Relaxed point defects in MgAl2SiN4 (Pmn21)

Each is one defect in a periodic cell, named by the atoms that it adds and removes. Nearby atoms may have rearranged, and its site needn't be the most stable one. Unless it was free, the lattice is the bulk crystal's, which may come from another functional.

Al in place of one N atom (Al17Mg8N31Si8, charge -2), loosely relaxed in r2SCAN+rVV10:
64
Lattice="6.3182 5.3239 -4.9755 6.3182 -5.3239 -4.9755 -6.3182 5.3239 -4.9755" pbc="T T T"
Si 6.3 4.11 -12.498
Mg 3.261 4.515 -12.355
N 4.868 3.308 -11.856
N 7.735 3.31 -11.856
N 3.03 6.472 -11.707
Mg 6.298 0.844 -9.952
Si 3.174 0.931 -9.978
Si 9.424 0.93 -9.978
Al 4.764 3.543 -10.004
Al 7.835 3.543 -10.004
Al 1.592 3.609 -9.985
Si 3.167 6.294 -9.978
Al 1.599 8.814 -9.935
N 3.198 4.571 -9.588
Mg -0.019 0.839 -9.489
N 4.571 1.758 -9.352
N 8.026 1.758 -9.352
N 1.826 1.858 -9.448
N 1.724 7.026 -9.354
N -0.019 9.389 -9.292
N -0.019 4.228 -9.238
N 6.299 4.121 -9.104
Al -1.78 1.903 -7.552
Si 6.3 -0.933 -7.5
Al 4.785 1.781 -7.488
Al 7.814 1.782 -7.488
Al 1.74 1.901 -7.548
Si -0.017 4.339 -7.488
Mg 3.218 4.47 -7.479
Al -1.61 6.942 -7.496
Al 1.573 6.943 -7.495
Mg 3.024 -0.81 -7.383
Si 6.3 4.336 -7.39
N 6.3 0.763 -7.064
N -0.019 6.025 -7.059
N 4.882 -1.712 -6.863
N 7.717 -1.711 -6.863
N -1.503 3.661 -6.879
N 1.468 3.66 -6.877
N 4.888 3.531 -6.821
N 7.711 3.532 -6.821
Al -0.018 0.781 -6.7
N 3.251 1.146 -6.731
N -3.179 6.32 -6.73
N 3.141 6.32 -6.729
Al 4.69 -1.716 -5.01
Mg 6.301 0.851 -4.963
Si 3.114 0.969 -5.002
Al -1.621 3.544 -4.977
Al 1.583 3.544 -4.974
Al 4.681 3.491 -4.96
N 3.084 -0.753 -4.613
N 4.454 -3.466 -4.475
N -3.195 4.564 -4.515
N 3.157 4.563 -4.513
N 4.558 1.702 -4.38
Mg -0.019 0.886 -4.333
N -0.019 4.237 -4.268
N -1.875 1.852 -4.223
N 1.838 1.851 -4.223
Mg 3.063 -0.854 -2.505
Al -1.646 1.819 -2.368
Al 1.609 1.821 -2.368
N -0.018 0.777 -2.101

Al in place of one N atom (Al17Mg8N31Si8, charge -4), loosely relaxed in r2SCAN+rVV10:
64
Lattice="6.3182 5.3239 -4.9755 6.3182 -5.3239 -4.9755 -6.3182 5.3239 -4.9755" pbc="T T T"
Si 6.292 4.156 -12.507
Mg 3.289 4.562 -12.377
N 4.861 3.317 -11.882
N 7.715 3.355 -11.865
N 3.057 6.45 -11.641
Si 9.461 0.853 -10.135
Mg 6.329 0.823 -9.975
Si 3.184 0.919 -9.979
Al 4.775 3.544 -10.032
Al 7.871 3.507 -10.018
Al 1.593 3.602 -9.961
Al 1.626 8.832 -9.956
Si 3.197 6.305 -9.924
N 3.215 4.556 -9.579
Mg 0.007 0.827 -9.463
N 8.106 1.71 -9.409
N 4.6 1.751 -9.38
N 1.846 1.854 -9.434
N 1.716 7.05 -9.386
N 0.004 9.385 -9.3
N 6.33 4.086 -9.153
N -0.014 4.213 -9.181
Al -1.937 2.221 -7.574
Al 1.537 6.989 -7.55
Al 4.833 1.8 -7.516
Al 7.93 1.818 -7.52
Al 1.703 1.88 -7.526
Mg 3.215 4.4 -7.516
Al -1.611 6.946 -7.507
Si 6.326 -0.908 -7.445
Si -0.009 4.365 -7.419
Si 6.361 4.351 -7.438
Mg 3.058 -0.784 -7.286
N 6.362 0.813 -7.071
N -0.011 6.077 -7.085
N 1.47 3.643 -6.853
N 4.941 3.552 -6.853
N 3.007 6.225 -6.874
N 7.753 -1.715 -6.838
N 4.905 -1.641 -6.828
Al -0.215 0.881 -6.792
N 3.269 1.228 -6.77
N 7.759 3.56 -6.84
N -3.171 6.299 -6.743
N -1.411 3.83 -6.593
N 4.65 -3.702 -5.165
Si 3.119 1.01 -5.052
Mg 6.304 0.819 -4.97
Al 4.718 3.496 -4.992
Al 1.59 3.555 -4.967
Al 4.627 -1.855 -4.861
N 3.02 -0.683 -4.766
Al -1.6 3.576 -4.796
N 3.179 4.528 -4.545
Mg -0.028 0.896 -4.367
N 4.568 1.708 -4.398
N -3.209 4.587 -4.434
N 1.843 1.867 -4.262
N 0.043 4.263 -4.194
N -1.87 1.86 -4.117
Mg 3.164 -0.899 -2.615
Al 1.629 1.815 -2.404
N 0.077 0.754 -2.216
Al -1.625 1.781 -2.15

Al in place of one N atom (Al17Mg8N31Si8, charge +3, atomic moments summing to 0.4 μB), loosely relaxed in r2SCAN+rVV10:
64
Lattice="6.3182 5.3239 -4.9755 6.3182 -5.3239 -4.9755 -6.3182 5.3239 -4.9755" pbc="T T T"
Si 6.354 4.282 -12.495
N 4.889 3.527 -11.867
N 7.693 3.467 -11.806
N 3.151 6.308 -11.641
Si 3.08 0.844 -9.978
Al 1.435 3.549 -10.046
Al 4.729 3.543 -10.012
Al 1.551 8.81 -9.953
Mg 6.272 0.852 -9.886
Si 9.439 1.018 -9.877
Al 7.864 3.515 -9.941
Si 3.108 6.193 -9.89
Mg -0.03 6.144 -9.84
N 3.088 4.402 -9.386
N 1.697 1.768 -9.258
N 8.02 1.764 -9.267
N 1.715 7.039 -9.319
N -0.045 9.517 -9.264
N 4.4 1.798 -9.227
N -0.062 4.218 -9.223
N 6.265 4.194 -9.232
Al 2.957 2.736 -8.172
Si 6.308 -1.001 -7.495
Mg 9.457 -0.895 -7.496
Si -0.025 4.343 -7.491
Si 6.249 4.311 -7.492
Al -1.607 7.043 -7.479
Mg 3.102 -0.912 -7.395
Al 7.888 1.724 -7.403
Al -1.646 1.838 -7.377
Al 1.53 7.07 -7.449
Al 1.1 1.438 -7.299
Al 4.858 1.592 -7.328
N 6.37 0.675 -6.981
N -0.02 6.047 -7.029
N 7.714 -1.837 -6.91
N 1.464 3.454 -6.948
N 4.772 3.451 -6.915
Mg 3.147 4.722 -6.927
N 4.906 -1.765 -6.847
N 3.059 1.124 -6.805
N 7.641 3.496 -6.846
N -1.452 3.602 -6.828
N -3.206 6.379 -6.717
N 3.141 6.597 -6.629
Mg 6.244 -4.507 -4.958
Al 4.677 -1.78 -4.968
Si 3.095 0.928 -5.018
Al -1.641 3.528 -4.958
Al 1.524 3.51 -4.998
Al 4.687 3.498 -4.97
Mg -0.093 0.831 -4.746
N 3.115 4.565 -4.663
N 3.1 -0.771 -4.6
N -3.223 4.508 -4.535
N 1.693 1.742 -4.403
N 4.505 1.736 -4.397
N 4.546 -3.551 -4.277
N -1.83 1.743 -4.329
N -0.041 4.225 -4.263
Mg 3.091 -0.882 -2.466
Al 1.534 1.715 -2.508
Al -1.601 1.808 -2.465
N -0.063 0.711 -2.09

Al in place of one N atom (Al17Mg8N31Si8, charge +1, atomic moments summing to 0.4 μB), loosely relaxed in r2SCAN+rVV10:
64
Lattice="6.3182 5.3239 -4.9755 6.3182 -5.3239 -4.9755 -6.3182 5.3239 -4.9755" pbc="T T T"
Si 6.305 4.291 -12.474
Mg 3.295 4.611 -12.155
N 4.915 3.527 -11.798
N 7.735 3.549 -11.83
N 3.194 6.561 -11.702
Si 3.185 0.93 -9.998
Mg 6.33 0.87 -10.007
Al 1.573 3.561 -10.021
Al 7.903 3.553 -9.95
Si 3.177 6.321 -9.969
Al 1.596 8.872 -9.98
Mg -0.046 0.807 -9.867
Si 9.495 0.967 -9.936
Al 4.744 3.529 -9.933
N 3.143 4.571 -9.634
N -0.036 4.376 -9.466
N 1.744 1.757 -9.443
N 4.561 1.754 -9.352
N 8.069 1.775 -9.369
N 9.615 -0.671 -9.304
N 1.785 7.118 -9.346
N 6.311 4.236 -9.218
N 0.009 9.497 -9.242
Si 0.041 4.709 -7.781
Al 1.591 1.565 -7.553
Mg 3.166 -0.929 -7.452
Si 6.273 -0.925 -7.496
Al -1.501 1.794 -7.508
Al 4.719 1.752 -7.479
Al 7.888 1.792 -7.505
Si 6.276 4.353 -7.478
Al 1.586 7.12 -7.473
Al -1.667 7.169 -7.528
Mg -3.109 4.408 -7.418
Mg 3 4.427 -7.436
N -0.09 6.306 -7.169
N -0.042 0.66 -7.113
N 6.324 0.772 -7.093
N 7.775 -1.785 -7.044
N 4.922 -1.816 -6.918
N 4.84 3.54 -6.884
N 7.699 3.546 -6.873
N -1.15 3.578 -6.852
N 3.175 0.971 -6.756
N -3.138 6.343 -6.746
N 3.152 6.367 -6.718
Al 0.815 3.394 -6.251
Al 4.705 -1.746 -5.056
Mg 0.028 0.828 -4.97
Si 3.142 0.916 -4.997
Mg 6.307 1.021 -5.03
Al 4.709 3.578 -4.996
Al -1.597 3.544 -4.942
N 3.167 -0.788 -4.55
N -3.147 4.544 -4.588
N 4.577 -3.477 -4.388
N -1.716 1.765 -4.37
N 4.507 1.814 -4.426
N 0.023 4.241 -4.29
N 1.768 1.663 -4.229
Al 1.826 3.542 -4.131
Al -1.573 1.715 -2.484
Al 1.544 1.603 -2.383
N -0.048 0.712 -2.004

Al in place of one N atom (Al17Mg8N31Si8, charge +5, atomic moments summing to 0.4 μB), loosely relaxed in r2SCAN+rVV10:
64
Lattice="6.3182 5.3239 -4.9755 6.3182 -5.3239 -4.9755 -6.3182 5.3239 -4.9755" pbc="T T T"
Si 6.246 4.075 -12.554
N 4.82 3.49 -11.876
N 7.659 3.573 -11.814
N 3.108 6.288 -11.637
Si 3.103 0.839 -9.97
Al 4.744 3.547 -10.022
Al 1.441 3.556 -10.044
Al 1.568 8.819 -9.955
Mg 6.277 0.845 -9.873
Si 9.42 1.027 -9.887
Al 7.87 3.536 -9.915
Si 3.098 6.201 -9.879
Mg -0.025 6.14 -9.847
N 3.098 4.416 -9.391
N 8.018 1.783 -9.265
N 1.706 7.059 -9.305
N -0.058 9.566 -9.257
N 1.732 1.773 -9.223
N 4.424 1.804 -9.239
N -0.056 4.216 -9.22
N 6.265 4.181 -9.232
Al 3.068 2.815 -8.227
Si 6.311 -1.013 -7.492
Mg 9.407 -0.902 -7.514
Al -1.836 1.864 -7.454
Si -0.01 4.336 -7.5
Si 6.237 4.298 -7.491
Al -1.637 6.982 -7.489
Mg 3.14 -0.921 -7.411
Al 7.848 1.722 -7.404
Al 1.514 7.086 -7.448
Al 1.329 1.562 -7.288
Al 4.876 1.577 -7.332
N 6.371 0.658 -6.975
N -0.028 6.043 -7.019
N 7.71 -1.857 -6.901
N 1.469 3.451 -6.938
N 4.745 3.452 -6.935
Mg 3.126 4.755 -6.924
N 4.909 -1.771 -6.845
N 3.102 1.101 -6.798
N -1.393 3.507 -6.817
N 7.621 3.492 -6.831
N -3.212 6.35 -6.711
N 3.11 6.638 -6.63
Mg 6.266 -4.463 -4.99
Al 4.686 -1.768 -4.978
Si 3.118 0.919 -5.006
Al 1.525 3.52 -4.981
Al 4.656 3.506 -4.998
Al -1.625 3.511 -4.941
N 3.107 4.581 -4.675
N 3.112 -0.775 -4.58
Mg -0.08 0.824 -4.557
N -3.207 4.502 -4.542
N 1.704 1.74 -4.425
N 4.516 1.749 -4.396
N 4.552 -3.559 -4.3
N -1.831 1.735 -4.338
N -0.038 4.22 -4.259
Al 1.544 1.71 -2.505
Al -1.617 1.818 -2.465
Mg 3.085 -0.9 -2.441
N -0.072 0.709 -2.12

Al in place of one N atom (Al17Mg8N31Si8, charge -1, atomic moments summing to 0.4 μB), loosely relaxed in r2SCAN+rVV10:
64
Lattice="6.3182 5.3239 -4.9755 6.3182 -5.3239 -4.9755 -6.3182 5.3239 -4.9755" pbc="T T T"
Si 6.299 4.075 -12.46
Mg 3.249 4.507 -12.354
N 4.859 3.309 -11.836
N 7.74 3.31 -11.835
N 3.018 6.458 -11.699
Si 3.167 0.927 -9.972
Si 9.431 0.927 -9.972
Al 4.742 3.52 -9.985
Al 7.856 3.52 -9.985
Al 1.587 3.601 -9.983
Si 3.146 6.287 -9.975
Mg 6.3 0.838 -9.947
Mg -0.018 6.168 -9.925
Al 1.588 8.826 -9.931
Mg -0.019 0.857 -9.645
N 3.19 4.568 -9.58
N 1.811 1.845 -9.427
N 4.567 1.749 -9.341
N 8.031 1.749 -9.34
N 1.722 7.042 -9.343
N -0.019 9.443 -9.254
N -0.019 4.221 -9.234
N 6.299 4.168 -9.153
Si 6.3 -0.94 -7.497
Al 4.793 1.77 -7.478
Al 7.807 1.77 -7.477
Al -1.826 1.927 -7.538
Al 1.789 1.926 -7.537
Si -0.018 4.344 -7.485
Mg 3.222 4.479 -7.47
Al -1.61 6.942 -7.483
Al 1.573 6.943 -7.483
Mg 3.033 -0.817 -7.379
Si 6.3 4.341 -7.413
N 6.3 0.752 -7.053
N -0.018 6.027 -7.054
N 4.881 -1.725 -6.866
N 7.719 -1.725 -6.866
N -1.506 3.667 -6.872
N 1.47 3.667 -6.872
Al -0.019 0.799 -6.763
N 4.9 3.531 -6.829
N 7.699 3.531 -6.829
N 3.264 1.134 -6.724
N -3.189 6.332 -6.727
N 3.152 6.332 -6.727
Al 4.693 -1.723 -5.008
Si 3.135 0.964 -5
Al 4.693 3.503 -4.957
Al -1.626 3.558 -4.975
Al 1.589 3.558 -4.975
N 3.091 -0.756 -4.605
N 4.469 -3.479 -4.452
N -3.201 4.56 -4.514
N 3.162 4.56 -4.514
N 4.559 1.718 -4.367
Mg -0.018 0.895 -4.324
N -1.847 1.828 -4.275
N 1.81 1.828 -4.275
N -0.019 4.229 -4.264
Mg 3.06 -0.845 -2.494
Al -1.648 1.821 -2.395
Al 1.611 1.821 -2.395
N -0.019 0.78 -2.103

Al in place of one N atom (Al17Mg8N31Si8, charge -3, atomic moments summing to 0.4 μB), loosely relaxed in r2SCAN+rVV10:
64
Lattice="6.3182 5.3239 -4.9755 6.3182 -5.3239 -4.9755 -6.3182 5.3239 -4.9755" pbc="T T T"
Si 6.306 4.156 -12.483
Mg 3.286 4.52 -12.374
N 4.88 3.305 -11.863
N 7.742 3.35 -11.852
N 3.023 6.413 -11.675
Mg 6.308 0.829 -9.975
Si 3.19 0.922 -9.987
Si 9.444 0.904 -10.041
Al 4.786 3.55 -10.014
Al 7.878 3.52 -9.999
Al 1.606 3.6 -9.979
Mg 0.012 6.18 -9.952
Si 3.188 6.286 -9.964
Al 1.616 8.828 -9.928
N 3.214 4.557 -9.569
Mg -0.003 0.835 -9.485
N 8.043 1.717 -9.407
N 1.843 1.849 -9.449
N 4.591 1.758 -9.37
N 1.744 7.041 -9.354
N -0.003 9.393 -9.28
N -0.012 4.227 -9.231
N 6.336 4.112 -9.117
Al -1.965 2.07 -7.669
Si 6.334 -0.912 -7.493
Al 4.815 1.794 -7.507
Al 7.9 1.836 -7.521
Al 1.718 1.88 -7.537
Si 0.008 4.357 -7.472
Mg 3.228 4.453 -7.492
Al -1.596 6.938 -7.506
Al 1.582 6.98 -7.507
Mg 3.05 -0.791 -7.355
Si 6.321 4.352 -7.4
N 6.344 0.793 -7.082
N 0.012 6.053 -7.083
N 4.91 -1.687 -6.867
N 7.742 -1.718 -6.859
N 1.488 3.659 -6.883
Al -0.178 0.874 -6.77
N 3.264 1.183 -6.756
N 4.907 3.544 -6.835
N 7.704 3.562 -6.794
N -1.432 3.734 -6.783
N 3.133 6.305 -6.785
N -3.166 6.296 -6.746
Al 4.684 -1.724 -5.006
Si 3.134 0.994 -5.032
Al 1.598 3.545 -4.987
Al 4.712 3.496 -4.972
Al -1.593 3.552 -4.936
N 3.085 -0.714 -4.693
N 4.52 -3.528 -4.647
N -3.179 4.569 -4.487
N 3.177 4.551 -4.538
Mg 0.006 0.881 -4.377
N 4.58 1.706 -4.395
N -1.857 1.853 -4.206
N 1.855 1.855 -4.242
N 0.019 4.243 -4.25
Mg 3.101 -0.916 -2.551
Al 1.628 1.813 -2.385
Al -1.618 1.821 -2.338
N 0.011 0.783 -2.135

Si in place of one N atom (Al16Mg8N31Si9, charge +3), loosely relaxed in r2SCAN+rVV10:
64
Lattice="6.3182 5.3239 -4.9755 6.3182 -5.3239 -4.9755 -6.3182 5.3239 -4.9755" pbc="T T T"
Si 6.31 4.308 -12.473
Mg 3.303 4.614 -12.191
N 4.914 3.548 -11.807
N 7.739 3.573 -11.831
N 3.183 6.538 -11.711
Mg 6.331 0.924 -9.989
Si 3.18 0.953 -9.959
Si 9.476 0.962 -9.974
Al 1.604 3.563 -10.029
Al 7.913 3.559 -9.954
Si 3.164 6.315 -9.973
Al 1.583 8.879 -9.973
Mg -0.028 0.817 -9.864
Al 4.753 3.543 -9.938
N 3.141 4.572 -9.611
N 4.566 1.766 -9.352
N 8.077 1.777 -9.378
N 0.005 4.34 -9.396
N 1.774 7.12 -9.359
N 1.748 1.811 -9.346
N 6.323 4.238 -9.219
N 0.003 9.52 -9.235
Si -0.054 4.739 -7.74
Si 6.308 -0.934 -7.514
Al 1.56 1.541 -7.475
Al -1.539 1.755 -7.528
Al 4.721 1.762 -7.492
Al 7.898 1.801 -7.52
Si 6.292 4.349 -7.482
Mg 3.124 4.467 -7.452
Al -1.663 7.18 -7.507
Al 1.59 7.158 -7.491
Mg 3.166 -0.894 -7.421
Mg -3.146 4.425 -7.425
N 7.788 -1.796 -7.071
N -0.053 0.686 -7.097
N 6.329 0.745 -7.149
N -0.072 6.31 -7.137
N 4.953 -1.8 -6.961
N 4.87 3.526 -6.883
N 7.708 3.544 -6.869
N -1.166 3.546 -6.844
N 3.158 1.038 -6.733
N -3.148 6.356 -6.714
N 3.14 6.379 -6.747
Si 0.606 3.431 -6.172
Al 4.73 -1.77 -5.063
Mg 6.321 0.997 -5.052
Mg 0.019 0.826 -4.959
Si 3.173 0.908 -4.982
Al 4.736 3.56 -5.006
Al -1.667 3.525 -4.907
N 3.203 -0.797 -4.563
N -3.158 4.564 -4.56
N 0.11 4.186 -4.463
N 3.221 4.591 -4.47
N 4.569 -3.509 -4.407
N -1.726 1.76 -4.374
N 4.534 1.8 -4.407
N 1.785 1.639 -4.235
Al 1.86 3.457 -4.056
Al -1.569 1.709 -2.493
Al 1.541 1.564 -2.385
N -0.047 0.71 -2.001

Si in place of one N atom (Al16Mg8N31Si9, charge +5), loosely relaxed in r2SCAN+rVV10:
64
Lattice="6.3182 5.3239 -4.9755 6.3182 -5.3239 -4.9755 -6.3182 5.3239 -4.9755" pbc="T T T"
Si 6.227 4.384 -12.404
N 7.603 3.55 -11.786
N 4.694 3.571 -11.719
N 3.137 6.454 -11.684
Al 2.71 3.095 -10.993
Si 9.462 1.047 -10.009
Si 3.048 6.268 -9.966
Mg -0.041 0.853 -9.88
Si 3.11 0.913 -9.857
Al 7.911 3.574 -9.93
Al 1.487 8.865 -9.899
Mg 6.307 1.059 -9.758
Al 4.786 3.595 -9.755
N 2.927 4.452 -9.563
N 1.694 1.974 -9.378
N 4.472 1.813 -9.32
N 8.102 1.821 -9.296
N 1.655 7.067 -9.325
N 6.349 4.277 -9.178
N -0.093 9.561 -9.162
Si 1.286 3.716 -9.001
Mg 9.672 -0.524 -7.747
Si 6.321 -0.9 -7.596
Al -1.585 7.093 -7.451
N 7.858 -1.757 -7.397
Al 1.52 1.697 -7.362
Al 4.701 1.758 -7.449
Al 7.89 1.836 -7.433
Al -1.598 1.862 -7.437
Si 6.308 4.369 -7.435
Mg -3.188 4.493 -7.422
Al 1.5 7.116 -7.443
Mg 3.097 -0.906 -7.343
N 1.293 3.599 -7.215
N -0.078 0.778 -7.051
N 6.312 0.762 -7.141
Mg 3.158 4.504 -7.071
N 4.993 -1.771 -6.94
N 4.909 3.513 -6.885
N -0.058 6.127 -6.908
N 3.135 1.064 -6.754
N -1.504 3.584 -6.759
N 7.711 3.59 -6.804
N 3.114 6.508 -6.748
Si -0.076 4.455 -6.585
N -3.275 6.564 -6.648
Al 4.726 -1.806 -5.054
Mg -0.092 0.848 -4.98
Mg 6.283 0.811 -4.983
Si 3.161 0.919 -5.023
Al 4.749 3.506 -5.018
Al -1.787 3.484 -4.895
N 3.167 4.588 -4.766
N 3.217 -0.775 -4.581
N -0.04 4.283 -4.563
N 1.701 1.675 -4.468
Al 1.684 3.512 -4.455
N -3.275 4.578 -4.468
N 4.568 -3.511 -4.352
N 4.538 1.753 -4.351
N -1.845 1.707 -4.347
Al 1.426 1.604 -2.633
Al -1.602 1.746 -2.497
N -0.072 0.744 -2.028

Si in place of one N atom (Al16Mg8N31Si9, charge +7), loosely relaxed in r2SCAN+rVV10:
64
Lattice="6.3182 5.3239 -4.9755 6.3182 -5.3239 -4.9755 -6.3182 5.3239 -4.9755" pbc="T T T"
Si 6.218 4.376 -12.412
N 4.678 3.553 -11.756
N 7.591 3.561 -11.788
N 3.126 6.482 -11.679
Al 2.818 3.114 -11.169
Si 9.431 1.063 -9.986
Si 3.044 6.312 -9.975
Mg -0.055 0.859 -9.873
Si 3.129 0.888 -9.894
Al 7.856 3.591 -9.93
Al 1.486 8.878 -9.905
Al 4.828 3.561 -9.806
Mg 6.305 1.056 -9.748
N 2.959 4.433 -9.634
N 4.462 1.813 -9.337
N 8.083 1.843 -9.295
N 1.717 1.885 -9.308
N 1.647 7.062 -9.319
N 6.321 4.282 -9.164
N -0.097 9.567 -9.163
Si 1.842 3.47 -8.814
Mg 9.727 -0.444 -7.783
Si 6.319 -0.887 -7.599
Al 4.679 1.76 -7.465
Al -1.567 7.052 -7.471
N 7.85 -1.754 -7.423
Mg 3.071 -0.898 -7.41
Al -1.602 1.884 -7.424
Al 7.882 1.855 -7.442
Si 6.288 4.364 -7.423
Mg -3.203 4.478 -7.408
Al 1.497 7.129 -7.439
N 6.305 0.774 -7.16
Al 1.467 1.611 -7.174
N 1.334 3.6 -7.222
N -0.141 0.753 -7.014
N 4.997 -1.755 -6.913
N 4.891 3.502 -6.868
Mg 3.215 4.582 -6.884
N -0.038 6.127 -6.909
N 3.14 1.035 -6.75
N -1.478 3.599 -6.783
N 7.69 3.59 -6.798
N -3.284 6.564 -6.673
N 3.121 6.573 -6.718
Si -0.066 4.471 -6.573
Al 4.437 -1.903 -5.152
Mg 6.259 1.005 -5.084
Si 3.149 0.915 -5.022
Al 4.747 3.504 -4.999
Mg -0.141 0.834 -4.946
Al -1.776 3.485 -4.921
N 3.158 4.601 -4.768
N 3.149 -0.765 -4.553
N -0.035 4.289 -4.583
N 1.672 1.686 -4.522
N -3.263 4.562 -4.502
N 4.517 1.751 -4.35
Al 1.684 3.522 -4.413
N 4.551 -3.517 -4.328
N -1.86 1.724 -4.338
Al 1.407 1.583 -2.66
Al -1.592 1.752 -2.503
N -0.083 0.744 -2.023

Si in place of one N atom (Al16Mg8N31Si9, charge -3, atomic moments summing to 0.7 μB), loosely relaxed in r2SCAN+rVV10:
64
Lattice="6.3182 5.3239 -4.9755 6.3182 -5.3239 -4.9755 -6.3182 5.3239 -4.9755" pbc="T T T"
Si 6.315 4.187 -12.473
Mg 3.23 4.513 -12.332
N 4.891 3.387 -11.845
N 7.738 3.387 -11.844
N 3.063 6.437 -11.699
Mg 6.315 0.805 -9.966
Si 3.18 0.889 -10.027
Si 9.449 0.888 -10.027
Al 4.746 3.511 -9.98
Al 7.881 3.511 -9.98
Si 3.182 6.303 -9.985
Al 1.631 3.567 -9.933
Mg -0.004 6.169 -9.93
Al 1.604 8.832 -9.941
Mg -0.003 0.807 -9.658
N 1.781 1.751 -9.563
N 3.228 4.595 -9.634
N 4.587 1.713 -9.404
N 8.043 1.714 -9.403
N 1.744 7.052 -9.358
N -0.004 9.411 -9.253
N 6.313 4.141 -9.156
N -0.004 4.211 -9.19
Al -1.902 2.055 -7.632
Al 1.898 2.054 -7.631
Al 4.738 1.828 -7.516
Al 7.892 1.827 -7.515
Mg 3.188 4.392 -7.525
Al -1.592 6.996 -7.498
Al 1.586 6.996 -7.499
Si 6.315 -0.909 -7.446
Mg 3.081 -0.812 -7.356
Si -0.004 4.389 -7.427
Si 6.315 4.363 -7.423
N 6.315 0.81 -7.065
N -0.003 6.098 -7.085
Si -0.002 0.937 -6.92
N 4.903 -1.725 -6.83
N 7.727 -1.724 -6.831
N 4.928 3.567 -6.813
N 7.703 3.567 -6.815
N -1.425 3.719 -6.75
N 1.419 3.719 -6.752
N -3.144 6.294 -6.782
N 3.138 6.294 -6.782
N 3.251 1.112 -6.722
Al 4.678 -1.759 -4.956
Si 3.128 0.979 -5.009
Al 4.706 3.508 -4.965
Al -1.592 3.559 -4.916
Al 1.584 3.559 -4.917
N 3.08 -0.73 -4.659
N 4.531 -3.576 -4.589
Mg -0.004 0.88 -4.502
N -3.183 4.547 -4.496
N 3.174 4.546 -4.496
N 4.566 1.728 -4.382
N -1.829 1.834 -4.248
N 1.821 1.834 -4.249
N -0.004 4.242 -4.193
Mg 3.126 -0.932 -2.55
Al -1.615 1.798 -2.375
Al 1.609 1.798 -2.376
N -0.003 0.777 -2.133

Si in place of one N atom (Al16Mg8N31Si9, charge +2, atomic moments summing to 0.5 μB), loosely relaxed in r2SCAN+rVV10:
64
Lattice="6.3182 5.3239 -4.9755 6.3182 -5.3239 -4.9755 -6.3182 5.3239 -4.9755" pbc="T T T"
Si 6.303 4.295 -12.47
Mg 3.258 4.584 -12.225
N 4.903 3.541 -11.81
N 7.738 3.565 -11.828
N 3.193 6.535 -11.709
Si 3.195 0.932 -9.995
Mg 6.321 0.89 -9.967
Si 9.473 0.961 -9.95
Al 1.587 3.558 -10.033
Si 3.176 6.322 -9.972
Al 1.591 8.877 -9.972
Mg -0.048 0.807 -9.902
Al 4.742 3.54 -9.943
Al 7.904 3.558 -9.943
N 3.139 4.574 -9.61
N 1.742 1.758 -9.432
N 8.067 1.78 -9.363
N -0.018 4.36 -9.421
N 4.554 1.771 -9.345
N 1.786 7.122 -9.342
N 6.311 4.237 -9.219
N -0.003 9.511 -9.236
Si -0.042 4.731 -7.764
Al 1.598 1.445 -7.589
Al -1.512 1.746 -7.507
Al 4.727 1.762 -7.473
Al 7.885 1.794 -7.496
Si 6.289 4.357 -7.481
Mg 3.138 4.492 -7.485
Al 1.597 7.148 -7.475
Al -1.659 7.174 -7.52
Mg 3.186 -0.932 -7.442
Si 6.27 -0.904 -7.447
Mg -3.146 4.414 -7.401
N -0.036 0.663 -7.089
N 6.322 0.79 -7.057
N -0.067 6.295 -7.134
N 7.762 -1.785 -7.026
N 4.924 -1.809 -6.88
N 4.858 3.543 -6.877
N 7.701 3.546 -6.865
N -1.064 3.527 -6.828
N 3.169 0.994 -6.743
N -3.131 6.348 -6.744
N 3.149 6.383 -6.729
Si 0.872 3.342 -6.464
Al 4.703 -1.765 -5.03
Mg 0.028 0.836 -4.95
Si 3.152 0.918 -4.979
Mg 6.319 1.021 -5.019
Al 4.702 3.566 -4.995
Al -1.565 3.547 -4.909
N -3.137 4.543 -4.596
N 3.176 -0.787 -4.528
N 4.568 -3.51 -4.378
N -1.717 1.769 -4.369
N 4.525 1.801 -4.412
N 3.207 4.604 -4.433
N 1.772 1.674 -4.244
Al 1.699 3.535 -4.203
N -0.02 4.304 -4.221
Al -1.563 1.734 -2.483
Al 1.554 1.621 -2.395
N -0.038 0.721 -2.021

Si in place of one N atom (Al16Mg8N31Si9, charge +4, atomic moments summing to 0.6 μB), relaxed in r2SCAN+rVV10:
64
Lattice="6.3182 5.3239 -4.9755 6.3182 -5.3239 -4.9755 -6.3182 5.3239 -4.9755" pbc="T T T"
Si 6.329 4.321 -12.469
Mg 3.328 4.613 -12.168
N 4.941 3.54 -11.804
N 7.746 3.565 -11.832
N 3.191 6.539 -11.708
Mg 6.335 0.93 -9.959
Si 3.178 0.954 -9.985
Si 9.483 0.965 -9.97
Al 1.615 3.565 -10.045
Al 7.915 3.553 -9.956
Si 3.158 6.317 -9.972
Al 1.572 8.882 -9.967
Mg -0.032 0.825 -9.904
Al 4.761 3.532 -9.939
N 3.148 4.57 -9.616
N 1.744 1.813 -9.391
N 4.561 1.76 -9.362
N 8.085 1.777 -9.374
N 0.008 4.32 -9.394
N 1.767 7.119 -9.357
N 6.327 4.218 -9.214
N 0.006 9.549 -9.227
Si -0.133 4.686 -7.762
Al 1.581 1.527 -7.556
Si 6.298 -0.935 -7.5
Al -1.546 1.746 -7.538
Al 4.728 1.768 -7.501
Al 7.904 1.799 -7.517
Si 6.3 4.34 -7.479
Mg 3.176 4.463 -7.465
Al 1.603 7.145 -7.49
Al -1.634 7.167 -7.501
Mg 3.159 -0.879 -7.411
Mg -3.177 4.423 -7.431
N 6.327 0.742 -7.156
N 7.789 -1.786 -7.073
N -0.026 0.728 -7.078
N -0.034 6.224 -7.112
N 4.941 -1.8 -6.964
N 4.884 3.522 -6.872
N 7.708 3.537 -6.861
N -1.174 3.541 -6.818
N 3.148 1.073 -6.747
N -3.146 6.358 -6.744
N 3.144 6.361 -6.744
Si 0.516 3.374 -6.057
Al 4.712 -1.768 -5.073
Mg 6.326 0.993 -5.06
Si 3.174 0.936 -4.997
Al 4.747 3.565 -4.994
Mg -0.003 0.789 -4.927
Al -1.715 3.53 -4.86
N 3.195 -0.771 -4.57
N -3.181 4.579 -4.554
N 0.097 4.174 -4.452
N 4.574 -3.497 -4.41
N -1.733 1.761 -4.369
N 4.545 1.798 -4.398
N 3.25 4.61 -4.447
N 1.761 1.709 -4.305
Al 1.887 3.516 -4.024
Al -1.573 1.705 -2.491
Al 1.541 1.581 -2.414
N -0.037 0.714 -2.034
